Relaxed point defects in C3HB2N2 (P-3m1)

Each is one defect in a periodic cell, named by the atoms that it adds and removes. Nearby atoms may have rearranged, and its site needn't be the most stable one. Unless it was free, the lattice is the bulk crystal's, which may come from another functional.

N in place of one B atom (B47C72H24N49, charge -1, atomic moments summing to 0.7 μB), loosely relaxed in r2SCAN+rVV10:
192
Lattice="7.5197 4.3415 0 0 8.683 0 0 0 21.8607" pbc="T T T"
C 2.505 1.448 0.234
C 1.25 3.618 0.234
C 3.758 3.617 0.234
C 6.265 3.619 0.234
C 2.505 5.789 0.234
C 5.01 5.789 0.234
C 7.517 5.788 0.234
C 1.25 7.96 0.234
C 3.758 7.959 0.234
C 6.265 7.96 0.234
C 5.01 10.13 0.234
C 7.518 10.13 0.234
C 2.504 1.447 1.783
C 1.251 3.618 1.783
C 3.758 3.618 1.783
C 6.264 3.618 1.783
C 2.504 5.789 1.783
C 5.011 5.789 1.783
C 7.517 5.789 1.783
C 1.251 7.959 1.783
C 3.758 7.96 1.783
C 6.264 7.959 1.783
C 5.011 10.13 1.783
C 7.517 10.13 1.783
C 1.25 2.171 2.273
C 3.756 2.171 2.273
C 2.503 4.342 2.273
C 5.01 4.342 2.273
C 7.516 4.342 2.273
C 1.25 6.513 2.273
C 3.757 6.513 2.273
C 6.263 6.513 2.273
C 2.503 8.684 2.273
C 5.01 8.684 2.273
C 7.516 8.684 2.272
C 6.263 10.854 2.273
H 1.25 2.171 3.38
H 3.757 2.171 3.38
H 2.503 4.342 3.38
H 5.01 4.342 3.38
H 7.516 4.342 3.379
H 1.25 6.513 3.38
H 3.757 6.513 3.38
H 6.263 6.513 3.38
H 2.503 8.684 3.38
H 5.01 8.684 3.38
H 7.516 8.684 3.379
H 6.263 10.854 3.38
N 1.244 0.734 6.01
B 2.498 1.457 6.02
N 2.497 2.905 6.016
N 5.003 2.905 6.017
B 1.245 3.628 6.02
B 3.751 3.628 6.023
B 6.258 3.628 6.019
N 1.244 5.076 6.017
N 3.75 5.075 6.018
N 6.256 5.075 6.011
B 2.498 5.799 6.023
B 5.005 5.799 6.021
B 7.511 5.799 6.019
N 2.497 7.246 6.017
N 5.003 7.246 6.017
N 7.51 7.247 6.011
B 1.245 7.97 6.019
B 3.752 7.969 6.023
B 6.258 7.969 6.021
N 3.75 9.417 6.018
N 6.257 9.417 6.017
B 5.005 10.14 6.023
B 7.511 10.14 6.022
N 7.51 11.588 6.015
N 7.509 5.806 9.162
B 1.237 0.745 9.251
N 2.495 1.466 9.287
B 2.493 2.913 9.307
B 5.002 2.914 9.312
N 1.241 3.635 9.292
N 3.749 3.636 9.308
N 6.256 3.636 9.275
B 1.241 5.082 9.318
B 3.749 5.084 9.316
B 6.258 5.086 9.25
N 2.496 5.807 9.314
N 5.003 5.807 9.285
B 7.507 7.249 9.263
B 2.493 7.255 9.312
B 5.003 7.255 9.305
N 1.242 7.978 9.274
N 3.749 7.978 9.309
N 6.257 7.976 9.288
B 3.747 9.426 9.318
B 6.255 9.423 9.317
N 5.002 10.148 9.314
N 7.509 10.147 9.301
B 7.508 11.595 9.293
N 0.009 1.321 12.054
N 6.333 5.015 12.468
N 0.014 7.204 12.483
B 1.264 7.921 12.525
N 1.208 9.359 12.46
B 6.283 12.262 12.528
B 2.453 1.452 12.637
N 1.276 5.067 12.641
N 3.807 5.057 12.637
B 0.013 5.776 12.611
B 2.538 5.775 12.621
B 5.088 5.788 12.639
N 2.537 7.223 12.591
N 3.733 9.401 12.633
B 5.003 10.119 12.62
N 5.007 11.568 12.582
B 3.749 3.604 12.658
B 3.796 7.949 12.664
N 6.267 9.414 12.653
N 2.468 2.896 12.776
N 5.075 7.232 12.776
B 1.227 3.66 13.029
B 6.315 8.004 13.032
N 0.013 3.163 13.627
B 0.014 2.882 15.236
N 0.011 1.389 15.604
B 2.511 2.861 15.833
N 1.288 3.586 15.755
B 1.273 5.01 15.846
B 6.298 5.029 15.759
N 0.013 5.739 15.844
N 5.033 5.749 15.827
B 5.037 7.205 15.843
N 6.266 7.92 15.769
B 1.245 9.373 15.754
N 2.516 10.088 15.817
N 3.778 3.581 15.916
B 3.783 5.03 15.889
N 2.527 5.752 15.921
B 0.011 7.184 15.851
B 2.516 7.199 15.903
N 1.262 7.916 15.862
N 3.769 7.919 15.915
B 6.273 9.346 15.85
B 3.764 9.369 15.886
N 5.024 10.09 15.922
B 5.026 11.537 15.904
N 6.282 12.254 15.865
H 0 0.001 18.435
H 1.248 2.173 18.434
H 3.759 2.171 18.437
H 0.001 4.334 18.435
H 2.505 4.34 18.437
H 5.014 4.342 18.437
H 1.253 6.511 18.437
H 3.761 6.512 18.437
H 6.272 6.514 18.434
H 2.505 8.684 18.437
H 5.014 8.681 18.437
H 6.267 10.852 18.437
C 1.253 2.17 19.539
C 0.001 4.34 19.539
C 2.507 4.34 19.541
C 5.014 4.341 19.541
C 1.254 6.511 19.541
C 3.761 6.511 19.541
C 6.267 6.512 19.538
C 0 8.682 19.54
C 2.507 8.682 19.541
C 5.014 8.682 19.54
C 3.76 10.853 19.541
C 6.267 10.852 19.541
C 1.252 0.724 20.03
C 2.505 2.894 20.031
C 5.012 2.894 20.031
C 1.252 5.064 20.031
C 3.759 5.065 20.031
C 6.266 5.065 20.03
C -0.001 7.236 20.031
C 2.506 7.235 20.031
C 5.013 7.235 20.031
C 7.519 7.235 20.031
C 3.759 9.406 20.031
C 6.266 9.406 20.031
C 1.253 0.724 21.58
C 2.505 2.894 21.58
C 5.013 2.894 21.58
C 1.253 5.065 21.58
C 3.759 5.064 21.58
C 6.265 5.065 21.58
C -0.001 7.235 21.58
C 2.505 7.236 21.58
C 5.013 7.236 21.58
C 7.519 7.235 21.58
C 3.759 9.406 21.58
C 6.265 9.407 21.58

One H vacancy (B100C150H49N100, charge +1), relaxed in r2SCAN+rVV10:
399
Lattice="12.5328 0 0 6.2664 10.8537 0 0 0 21.8607" pbc="T T T"
C 12.532 1.441 0.214
C 7.515 10.132 0.213
C 17.55 10.133 0.214
C 2.51 1.449 0.256
C 5.014 1.448 0.257
C 7.518 1.448 0.257
C 10.022 1.449 0.256
C 3.761 3.618 0.257
C 6.266 3.618 0.257
C 8.771 3.618 0.257
C 11.278 3.618 0.259
C 13.787 3.618 0.259
C 5.013 5.787 0.257
C 7.519 5.787 0.257
C 10.025 5.788 0.259
C 12.532 5.789 0.26
C 15.04 5.788 0.259
C 6.266 7.955 0.256
C 8.772 7.958 0.258
C 11.279 7.959 0.26
C 13.786 7.959 0.259
C 16.293 7.958 0.259
C 10.027 10.131 0.259
C 12.532 10.131 0.259
C 15.038 10.131 0.259
C 2.51 1.449 1.806
C 5.014 1.448 1.805
C 7.518 1.448 1.805
C 10.022 1.45 1.806
C 3.76 3.619 1.805
C 6.266 3.618 1.805
C 8.772 3.619 1.805
C 11.28 3.618 1.807
C 13.785 3.618 1.807
C 5.013 5.787 1.805
C 7.52 5.787 1.805
C 10.026 5.789 1.807
C 12.533 5.789 1.808
C 15.039 5.789 1.807
C 6.266 7.955 1.806
C 8.773 7.96 1.806
C 11.28 7.959 1.808
C 13.786 7.959 1.808
C 16.292 7.96 1.806
C 10.026 10.13 1.807
C 12.533 10.13 1.807
C 15.04 10.13 1.806
C 12.533 1.441 1.852
C 7.514 10.133 1.85
C 17.551 10.133 1.852
C -0.001 0 2.06
C 2.513 0.011 2.305
C 5.013 0.001 2.296
C 7.519 0.002 2.296
C 10.019 0.011 2.305
C 1.266 2.171 2.305
C 3.763 2.173 2.295
C 6.266 2.171 2.295
C 8.768 2.173 2.295
C 11.266 2.172 2.305
C 2.507 4.34 2.296
C 5.013 4.34 2.295
C 7.518 4.341 2.295
C 10.024 4.341 2.296
C 12.532 4.341 2.298
C 3.761 6.511 2.296
C 6.266 6.507 2.295
C 8.771 6.511 2.296
C 11.279 6.512 2.298
C 13.786 6.512 2.298
C 5.019 8.671 2.305
C 7.514 8.671 2.304
C 10.025 8.683 2.298
C 12.533 8.684 2.298
C 15.04 8.683 2.297
H 2.53 0.01 3.408
H 5.013 0.002 3.402
H 7.519 0.002 3.402
H 10.001 0.011 3.408
H 1.275 2.187 3.408
H 3.763 2.173 3.4
H 6.266 2.171 3.401
H 8.769 2.173 3.401
H 11.258 2.187 3.408
H 2.508 4.341 3.402
H 5.013 4.341 3.401
H 7.519 4.341 3.401
H 10.024 4.341 3.402
H 12.533 4.341 3.403
H 3.761 6.511 3.402
H 6.266 6.508 3.4
H 8.771 6.511 3.402
H 11.279 6.512 3.403
H 13.787 6.512 3.403
H 5.01 8.656 3.408
H 7.523 8.658 3.407
H 10.025 8.683 3.403
H 12.533 8.684 3.403
H 15.04 8.684 3.403
N 1.26 0.722 5.983
N 3.766 0.722 6.012
N 6.273 0.722 6.021
N 8.78 0.721 6.012
N 11.286 0.722 5.983
B 2.514 1.446 6.01
B 5.02 1.446 6.024
B 7.526 1.445 6.024
B 10.032 1.446 6.01
B 12.539 1.446 5.996
N 2.513 2.892 6.012
N 5.02 2.892 6.021
N 7.526 2.892 6.021
N 10.033 2.892 6.012
N 12.539 2.892 6.003
B 3.767 3.616 6.024
B 6.273 3.616 6.027
B 8.779 3.616 6.024
B 11.286 3.617 6.018
B 13.793 3.616 6.018
N 3.766 5.063 6.021
N 6.273 5.063 6.021
N 8.78 5.063 6.022
N 11.286 5.063 6.021
N 13.793 5.063 6.021
B 5.02 5.786 6.024
B 7.526 5.786 6.024
B 10.033 5.787 6.027
B 12.539 5.787 6.028
B 15.046 5.786 6.027
N 5.02 7.234 6.012
N 7.526 7.234 6.012
N 10.033 7.234 6.021
N 12.539 7.234 6.024
N 15.046 7.234 6.021
B 6.273 7.956 6.01
B 8.78 7.957 6.019
B 11.286 7.957 6.028
B 13.792 7.957 6.028
B 16.299 7.957 6.018
N 6.273 9.404 5.983
N 8.779 9.405 6.003
N 11.286 9.405 6.021
N 13.793 9.405 6.021
N 16.299 9.405 6.003
B 7.527 10.128 5.996
B 10.033 10.128 6.019
B 12.539 10.128 6.027
B 15.045 10.128 6.018
B 17.552 10.128 5.996
B 1.238 0.728 9.288
B 3.745 0.728 9.292
B 6.251 0.728 9.293
B 8.758 0.728 9.291
B 11.264 0.728 9.288
N 2.491 1.451 9.287
N 4.998 1.451 9.291
N 7.504 1.451 9.291
N 10.011 1.451 9.288
N 12.517 1.451 9.285
B 2.491 2.898 9.292
B 4.998 2.898 9.293
B 7.504 2.898 9.293
B 10.011 2.898 9.292
B 12.518 2.898 9.291
N 3.744 3.622 9.291
N 6.251 3.622 9.292
N 8.758 3.622 9.291
N 11.264 3.622 9.29
N 13.771 3.622 9.29
B 3.745 5.069 9.293
B 6.251 5.069 9.293
B 8.758 5.069 9.294
B 11.264 5.069 9.295
B 13.771 5.069 9.294
N 4.998 5.793 9.29
N 7.504 5.793 9.291
N 10.011 5.793 9.293
N 12.517 5.793 9.294
N 15.024 5.793 9.292
B 4.998 7.24 9.291
B 7.504 7.24 9.292
B 10.011 7.24 9.294
B 12.517 7.24 9.296
B 15.024 7.24 9.294
N 6.251 7.964 9.287
N 8.757 7.963 9.29
N 11.264 7.964 9.293
N 13.771 7.963 9.293
N 16.277 7.964 9.289
B 6.251 9.411 9.288
B 8.758 9.411 9.291
B 11.264 9.411 9.294
B 13.771 9.411 9.294
B 16.277 9.411 9.29
N 7.504 10.134 9.285
N 10.011 10.134 9.29
N 12.517 10.134 9.292
N 15.024 10.134 9.29
N 17.531 10.134 9.285
N 1.268 0.719 12.562
N 3.775 0.719 12.562
N 6.281 0.719 12.561
N 8.788 0.719 12.561
N 11.295 0.719 12.562
B 2.522 1.443 12.56
B 5.028 1.443 12.56
B 7.535 1.443 12.559
B 10.041 1.443 12.56
B 12.548 1.443 12.561
N 2.522 2.89 12.562
N 5.028 2.89 12.561
N 7.535 2.89 12.561
N 10.042 2.89 12.561
N 12.548 2.89 12.562
B 3.775 3.614 12.56
B 6.281 3.614 12.559
B 8.788 3.614 12.559
B 11.295 3.614 12.56
B 13.801 3.614 12.561
N 3.775 5.061 12.562
N 6.281 5.061 12.561
N 8.788 5.061 12.561
N 11.295 5.061 12.562
N 13.801 5.061 12.562
B 5.028 5.784 12.56
B 7.535 5.784 12.56
B 10.041 5.784 12.56
B 12.548 5.784 12.561
B 15.054 5.784 12.561
N 5.028 7.232 12.562
N 7.535 7.232 12.562
N 10.041 7.232 12.562
N 12.548 7.232 12.563
N 15.054 7.232 12.562
B 6.281 7.955 12.561
B 8.788 7.955 12.561
B 11.295 7.955 12.561
B 13.801 7.955 12.561
B 16.308 7.955 12.561
N 6.282 9.402 12.562
N 8.788 9.402 12.562
N 11.295 9.402 12.562
N 13.801 9.402 12.562
N 16.308 9.402 12.562
B 7.535 10.126 12.561
B 10.041 10.126 12.561
B 12.548 10.126 12.56
B 15.054 10.126 12.56
B 17.561 10.126 12.561
B 1.246 0.725 15.832
B 3.753 0.725 15.83
B 6.259 0.725 15.829
B 8.765 0.725 15.83
B 11.272 0.725 15.832
N 2.499 1.449 15.837
N 5.006 1.449 15.834
N 7.512 1.449 15.834
N 10.019 1.449 15.836
N 12.526 1.449 15.839
B 2.5 2.896 15.83
B 5.006 2.896 15.829
B 7.512 2.896 15.829
B 10.019 2.896 15.83
B 12.526 2.896 15.831
N 3.753 3.619 15.834
N 6.259 3.619 15.833
N 8.766 3.619 15.834
N 11.272 3.619 15.836
N 13.779 3.619 15.836
B 3.753 5.067 15.83
B 6.259 5.066 15.829
B 8.766 5.067 15.829
B 11.272 5.067 15.83
B 13.779 5.067 15.83
N 5.006 5.79 15.834
N 7.512 5.79 15.834
N 10.019 5.79 15.834
N 12.526 5.79 15.835
N 15.032 5.79 15.835
B 5.006 7.237 15.83
B 7.513 7.237 15.83
B 10.019 7.237 15.83
B 12.526 7.237 15.83
B 15.032 7.237 15.83
N 6.259 7.961 15.837
N 8.766 7.961 15.836
N 11.272 7.961 15.835
N 13.779 7.961 15.835
N 16.285 7.961 15.836
B 6.259 9.408 15.832
B 8.766 9.408 15.831
B 11.273 9.408 15.83
B 13.779 9.408 15.83
B 16.285 9.408 15.831
N 7.512 10.132 15.839
N 10.019 10.132 15.836
N 12.526 10.132 15.834
N 15.032 10.132 15.836
N 17.539 10.132 15.839
H -0.001 0 18.457
H 3.76 2.171 18.459
H 6.266 2.17 18.459
H 8.771 2.171 18.459
H 11.276 2.179 18.458
H 13.788 2.179 18.458
H 5.012 4.341 18.459
H 7.52 4.341 18.459
H 10.026 4.343 18.461
H 12.532 4.344 18.462
H 15.038 4.343 18.461
H 6.266 6.511 18.459
H 8.774 6.511 18.461
H 11.28 6.512 18.463
H 13.785 6.512 18.463
H 16.29 6.512 18.461
H 7.524 8.676 18.458
H 10.028 8.681 18.462
H 12.532 8.682 18.463
H 15.036 8.681 18.462
H 17.54 8.676 18.457
H 8.781 10.852 18.458
H 11.28 10.852 18.461
H 13.784 10.852 18.461
H 16.284 10.852 18.458
C 0 0 19.56
C 2.511 -0.001 19.562
C 5.014 -0.001 19.566
C 7.518 -0.001 19.566
C 10.021 -0.001 19.562
C 1.255 2.175 19.562
C 3.761 2.171 19.565
C 6.266 2.171 19.565
C 8.772 2.171 19.564
C 11.278 2.175 19.562
C 2.506 4.343 19.566
C 5.013 4.341 19.565
C 7.52 4.342 19.565
C 10.026 4.343 19.566
C 12.533 4.345 19.567
C 3.759 6.511 19.566
C 6.266 6.511 19.564
C 8.774 6.511 19.566
C 11.28 6.513 19.568
C 13.785 6.513 19.568
C 5.01 8.679 19.562
C 7.522 8.679 19.562
C 10.029 8.681 19.567
C 12.533 8.682 19.568
C 15.037 8.682 19.567
C 1.255 0.725 20.038
C 11.276 0.725 20.038
C 12.532 2.894 20.049
C 6.266 9.403 20.038
C 8.772 9.406 20.049
C 16.292 9.406 20.049
C 3.762 0.724 20.054
C 6.266 0.724 20.055
C 8.77 0.724 20.054
C 2.508 2.896 20.054
C 5.013 2.895 20.054
C 7.519 2.895 20.054
C 10.024 2.896 20.054
C 3.76 5.065 20.055
C 6.266 5.064 20.054
C 8.772 5.065 20.055
C 11.279 5.065 20.057
C 13.786 5.065 20.057
C 5.012 7.233 20.054
C 7.52 7.233 20.054
C 10.026 7.235 20.056
C 12.533 7.236 20.057
C 15.039 7.235 20.057
C 11.28 9.406 20.057
C 13.785 9.407 20.057
C 1.256 0.725 21.597
C 3.761 0.724 21.603
C 6.266 0.724 21.603
C 8.771 0.724 21.603
C 11.276 0.725 21.598
C 2.507 2.895 21.603
C 5.013 2.895 21.603
C 7.519 2.895 21.603
C 10.026 2.896 21.603
C 12.533 2.9 21.607
C 3.76 5.065 21.603
C 6.266 5.064 21.603
C 8.773 5.065 21.603
C 11.28 5.066 21.606
C 13.786 5.066 21.606
C 5.012 7.235 21.603
C 7.52 7.235 21.603
C 10.027 7.235 21.605
C 12.533 7.236 21.606
C 15.038 7.235 21.605
C 6.266 9.403 21.597
C 8.778 9.404 21.607
C 11.28 9.406 21.605
C 13.785 9.406 21.606
C 16.288 9.404 21.607

N in place of one C atom (B100C149H50N101, charge +1), relaxed in r2SCAN+rVV10:
400
Lattice="12.5328 0 0 6.2664 10.8537 0 0 0 21.8607" pbc="T T T"
C 12.533 1.444 0.245
C 7.517 10.132 0.245
C 17.549 10.132 0.245
C 2.509 1.449 0.255
C 5.014 1.448 0.26
C 7.519 1.448 0.26
C 10.024 1.449 0.255
C 3.76 3.618 0.26
C 6.266 3.618 0.26
C 8.772 3.618 0.26
C 11.279 3.618 0.259
C 13.786 3.618 0.259
C 5.013 5.788 0.26
C 7.519 5.788 0.26
C 10.026 5.788 0.262
C 12.533 5.789 0.262
C 15.04 5.788 0.262
C 6.266 7.957 0.255
C 8.773 7.959 0.259
C 11.28 7.959 0.262
C 13.786 7.959 0.262
C 16.293 7.959 0.259
C 10.027 10.13 0.259
C 12.533 10.131 0.262
C 15.039 10.13 0.259
C 2.508 1.448 1.804
C 5.013 1.447 1.809
C 7.52 1.447 1.809
C 10.024 1.449 1.804
C 12.533 1.467 1.783
C 3.76 3.618 1.809
C 6.266 3.618 1.809
C 8.773 3.618 1.809
C 11.282 3.618 1.809
C 13.783 3.618 1.809
C 5.013 5.789 1.809
C 7.52 5.789 1.809
C 10.027 5.789 1.811
C 12.533 5.79 1.811
C 15.039 5.789 1.811
C 6.267 7.957 1.804
C 8.775 7.962 1.809
C 11.28 7.959 1.811
C 13.786 7.959 1.811
C 16.291 7.962 1.809
C 7.536 10.12 1.782
C 10.025 10.128 1.809
C 12.533 10.13 1.811
C 15.041 10.128 1.809
C 17.53 10.121 1.782
N 0 0 2.249
C 2.5 0.006 2.297
C 5.011 0.002 2.301
C 7.522 0.002 2.301
C 10.033 0.006 2.297
C 1.255 2.162 2.297
C 3.76 2.171 2.299
C 6.266 2.171 2.3
C 8.772 2.171 2.299
C 11.277 2.162 2.297
C 2.507 4.339 2.301
C 5.013 4.341 2.3
C 7.519 4.341 2.3
C 10.025 4.339 2.301
C 12.533 4.341 2.301
C 3.763 6.513 2.301
C 6.266 6.511 2.299
C 8.77 6.512 2.301
C 11.279 6.512 2.301
C 13.787 6.512 2.301
C 5.022 8.686 2.297
C 7.511 8.685 2.297
C 10.026 8.683 2.301
C 12.533 8.684 2.301
C 15.04 8.683 2.301
H 0.001 -0.001 3.283
H 5.011 0.002 3.407
H 7.522 0.002 3.407
H 3.758 2.17 3.405
H 6.266 2.171 3.406
H 8.774 2.17 3.405
H 11.289 2.16 3.403
H 13.777 2.159 3.403
H 2.507 4.339 3.407
H 5.013 4.341 3.406
H 7.519 4.341 3.406
H 10.026 4.339 3.407
H 12.533 4.341 3.406
H 3.762 6.514 3.407
H 6.267 6.514 3.405
H 8.771 6.514 3.407
H 11.28 6.512 3.407
H 13.786 6.512 3.407
H 7.515 8.699 3.403
H 10.026 8.683 3.406
H 12.533 8.683 3.407
H 15.04 8.684 3.406
H 17.551 8.698 3.403
H 8.757 10.85 3.403
H 16.308 10.851 3.403
N 1.26 0.722 6.004
N 3.767 0.722 6.024
N 6.274 0.722 6.029
N 8.78 0.722 6.023
N 11.287 0.722 6.003
B 2.516 1.447 6.025
B 5.021 1.446 6.033
B 7.526 1.446 6.033
B 10.031 1.447 6.024
B 12.54 1.448 6.021
N 2.514 2.892 6.023
N 5.02 2.893 6.028
N 7.527 2.893 6.029
N 10.033 2.892 6.023
N 12.54 2.893 6.022
B 3.768 3.617 6.033
B 6.273 3.616 6.034
B 8.779 3.617 6.033
B 11.286 3.618 6.032
B 13.794 3.618 6.032
N 3.767 5.063 6.029
N 6.274 5.063 6.028
N 8.78 5.063 6.03
N 11.286 5.063 6.03
N 13.793 5.063 6.03
B 5.02 5.786 6.033
B 7.527 5.786 6.033
B 10.033 5.787 6.035
B 12.54 5.787 6.036
B 15.047 5.787 6.035
N 5.021 7.234 6.023
N 7.527 7.234 6.023
N 10.033 7.234 6.03
N 12.54 7.234 6.032
N 15.047 7.234 6.03
B 6.273 7.955 6.025
B 8.781 7.957 6.032
B 11.287 7.958 6.036
B 13.793 7.958 6.036
B 16.299 7.957 6.032
N 6.274 9.406 6.003
N 8.78 9.405 6.022
N 11.287 9.405 6.03
N 13.793 9.405 6.03
N 16.3 9.405 6.022
B 7.529 10.127 6.022
B 10.035 10.129 6.032
B 12.54 10.129 6.035
B 15.045 10.129 6.032
B 17.551 10.127 6.021
B 1.238 0.728 9.296
B 3.745 0.728 9.299
B 6.251 0.728 9.3
B 8.757 0.728 9.298
B 11.264 0.728 9.296
N 2.491 1.452 9.294
N 4.998 1.452 9.297
N 7.504 1.452 9.296
N 10.011 1.452 9.294
N 12.517 1.452 9.292
B 2.491 2.899 9.298
B 4.998 2.899 9.3
B 7.504 2.899 9.299
B 10.011 2.899 9.299
B 12.517 2.899 9.298
N 3.744 3.622 9.296
N 6.251 3.622 9.297
N 8.757 3.622 9.297
N 11.264 3.622 9.296
N 13.771 3.622 9.296
B 3.744 5.07 9.3
B 6.251 5.069 9.299
B 8.758 5.07 9.3
B 11.264 5.07 9.301
B 13.771 5.07 9.3
N 4.998 5.793 9.296
N 7.504 5.793 9.297
N 10.011 5.793 9.298
N 12.517 5.793 9.299
N 15.024 5.793 9.297
B 4.998 7.24 9.298
B 7.504 7.24 9.299
B 10.011 7.24 9.301
B 12.517 7.24 9.302
B 15.024 7.24 9.3
N 6.251 7.964 9.294
N 8.757 7.964 9.296
N 11.264 7.964 9.299
N 13.771 7.964 9.299
N 16.277 7.964 9.296
B 6.251 9.411 9.296
B 8.758 9.411 9.298
B 11.264 9.411 9.301
B 13.771 9.411 9.301
B 16.277 9.411 9.298
N 7.504 10.135 9.292
N 10.011 10.135 9.296
N 12.517 10.135 9.298
N 15.024 10.134 9.296
N 17.53 10.135 9.292
N 1.269 0.719 12.564
N 3.775 0.719 12.564
N 6.282 0.719 12.564
N 8.788 0.719 12.564
N 11.295 0.719 12.564
B 2.522 1.443 12.564
B 5.029 1.443 12.564
B 7.535 1.443 12.563
B 10.042 1.443 12.563
B 12.548 1.443 12.563
N 2.522 2.89 12.564
N 5.029 2.89 12.564
N 7.535 2.89 12.563
N 10.042 2.89 12.564
N 12.548 2.89 12.564
B 3.775 3.614 12.564
B 6.282 3.614 12.563
B 8.788 3.614 12.563
B 11.295 3.614 12.564
B 13.801 3.614 12.564
N 3.775 5.061 12.565
N 6.282 5.061 12.563
N 8.788 5.061 12.564
N 11.295 5.061 12.565
N 13.802 5.061 12.565
B 5.029 5.784 12.564
B 7.535 5.784 12.563
B 10.042 5.784 12.564
B 12.548 5.784 12.565
B 15.055 5.784 12.564
N 5.029 7.232 12.564
N 7.535 7.232 12.564
N 10.042 7.232 12.565
N 12.548 7.232 12.565
N 15.055 7.232 12.565
B 6.282 7.955 12.564
B 8.788 7.955 12.564
B 11.295 7.955 12.565
B 13.801 7.955 12.564
B 16.308 7.955 12.564
N 6.282 9.402 12.564
N 8.788 9.402 12.564
N 11.295 9.402 12.565
N 13.802 9.402 12.565
N 16.308 9.402 12.564
B 7.535 10.126 12.563
B 10.042 10.126 12.564
B 12.548 10.126 12.564
B 15.055 10.126 12.564
B 17.561 10.126 12.563
B 1.246 0.725 15.83
B 3.753 0.725 15.831
B 6.259 0.725 15.83
B 8.766 0.725 15.83
B 11.272 0.725 15.83
N 2.5 1.449 15.835
N 5.006 1.449 15.835
N 7.513 1.449 15.835
N 10.019 1.449 15.835
N 12.526 1.449 15.835
B 2.5 2.896 15.831
B 5.006 2.896 15.83
B 7.513 2.896 15.83
B 10.019 2.896 15.83
B 12.526 2.896 15.83
N 3.753 3.619 15.835
N 6.259 3.619 15.834
N 8.766 3.619 15.835
N 11.273 3.619 15.835
N 13.779 3.619 15.835
B 3.753 5.067 15.831
B 6.259 5.067 15.83
B 8.766 5.067 15.83
B 11.273 5.067 15.831
B 13.779 5.067 15.831
N 5.006 5.79 15.835
N 7.513 5.79 15.835
N 10.019 5.79 15.835
N 12.526 5.79 15.835
N 15.032 5.79 15.835
B 5.006 7.237 15.831
B 7.513 7.237 15.831
B 10.019 7.237 15.831
B 12.526 7.237 15.831
B 15.032 7.237 15.831
N 6.259 7.961 15.835
N 8.766 7.961 15.835
N 11.272 7.961 15.835
N 13.779 7.961 15.835
N 16.286 7.961 15.835
B 6.259 9.408 15.83
B 8.766 9.408 15.831
B 11.273 9.408 15.831
B 13.779 9.408 15.831
B 16.285 9.408 15.83
N 7.513 10.132 15.835
N 10.019 10.132 15.835
N 12.526 10.132 15.835
N 15.032 10.132 15.835
N 17.539 10.132 15.835
H 0 0 18.458
H 3.76 2.171 18.463
H 6.266 2.171 18.463
H 8.772 2.171 18.463
H 11.279 2.174 18.461
H 13.786 2.174 18.461
H 5.013 4.341 18.463
H 7.52 4.342 18.463
H 10.026 4.343 18.464
H 12.533 4.343 18.465
H 15.039 4.343 18.464
H 6.266 6.511 18.463
H 8.774 6.512 18.464
H 11.28 6.513 18.466
H 13.785 6.513 18.466
H 16.291 6.512 18.464
H 7.522 8.681 18.461
H 10.027 8.682 18.465
H 12.533 8.682 18.466
H 15.038 8.682 18.465
H 17.543 8.681 18.461
H 8.776 10.853 18.461
H 11.281 10.853 18.464
H 13.785 10.853 18.464
H 16.289 10.853 18.461
C 0 0 19.563
C 2.509 0 19.566
C 5.014 0 19.569
C 7.519 0 19.569
C 10.024 0 19.566
C 1.254 2.173 19.566
C 3.761 2.171 19.568
C 6.266 2.171 19.569
C 8.772 2.172 19.568
C 11.279 2.173 19.566
C 2.507 4.343 19.569
C 5.013 4.342 19.569
C 7.52 4.342 19.569
C 10.026 4.343 19.569
C 12.533 4.343 19.57
C 3.759 6.512 19.569
C 6.266 6.511 19.568
C 8.774 6.512 19.569
C 11.28 6.513 19.571
C 13.786 6.513 19.571
C 5.012 8.681 19.566
C 7.521 8.681 19.566
C 10.028 8.682 19.57
C 12.533 8.683 19.571
C 15.038 8.683 19.57
C 1.254 0.724 20.05
C 11.279 0.724 20.05
C 6.266 9.406 20.05
C 3.761 0.724 20.056
C 6.266 0.724 20.058
C 8.772 0.724 20.056
C 2.507 2.895 20.056
C 5.013 2.895 20.058
C 7.519 2.895 20.058
C 10.025 2.895 20.056
C 12.533 2.895 20.055
C 3.76 5.065 20.058
C 6.266 5.065 20.057
C 8.773 5.065 20.058
C 11.279 5.065 20.059
C 13.786 5.065 20.059
C 5.013 7.235 20.056
C 7.52 7.235 20.056
C 10.026 7.236 20.059
C 12.533 7.236 20.06
C 15.039 7.236 20.059
C 8.773 9.406 20.055
C 11.28 9.407 20.059
C 13.786 9.407 20.059
C 16.292 9.407 20.055
C 1.257 0.726 21.598
C 3.762 0.724 21.605
C 6.266 0.724 21.607
C 8.771 0.724 21.605
C 11.276 0.726 21.598
C 2.507 2.896 21.605
C 5.014 2.895 21.607
C 7.519 2.895 21.607
C 10.026 2.896 21.605
C 12.533 2.899 21.604
C 3.76 5.065 21.607
C 6.266 5.065 21.607
C 8.773 5.065 21.607
C 11.28 5.067 21.608
C 13.786 5.067 21.608
C 5.012 7.234 21.605
C 7.521 7.234 21.605
C 10.028 7.235 21.608
C 12.533 7.236 21.609
C 15.038 7.235 21.608
C 6.266 9.402 21.597
C 8.777 9.405 21.604
C 11.281 9.406 21.608
C 13.785 9.406 21.608
C 16.289 9.405 21.604
